Relaxed crystal structures

NdBO3 (Pnma), relaxed in r2SCAN+rVV10:
{"group": "Pnma", "cell": {"a": 5.707, "b": 5.036, "c": 8.073}, "sites": [["Nd", "4c", 0.2419, 0.25, 0.0846], ["B", "4c", 0.0849, 0.25, 0.7373], ["O", "4c", 0.1015, 0.25, 0.5687], ["O", "8d", 0.0892, 0.0154, 0.8234]]}

KNOF2 (Pnma), relaxed in r2SCAN+rVV10:
{"group": "Pnma", "cell": {"a": 6.686, "b": 6.261, "c": 7.157}, "sites": [["K", "4c", 0.1092, 0.25, 0.1144], ["N", "4c", 0.0201, 0.25, 0.7053], ["O", "4c", 0.0507, 0.25, 0.553], ["F", "8d", 0.1802, 0.0186, 0.8129]]}

RbPO3 (Pnma), relaxed in r2SCAN+rVV10:
{"group": "Pnma", "cell": {"a": 4.511, "b": 6.051, "c": 12.512}, "sites": [["Rb", "4c", 0.2208, 0.25, 0.0983], ["P", "4c", 0.3324, 0.25, 0.8259], ["O", "4c", 0.1776, 0.25, 0.7096], ["O", "8d", 0.2273, 0.5376, 0.3815]]}
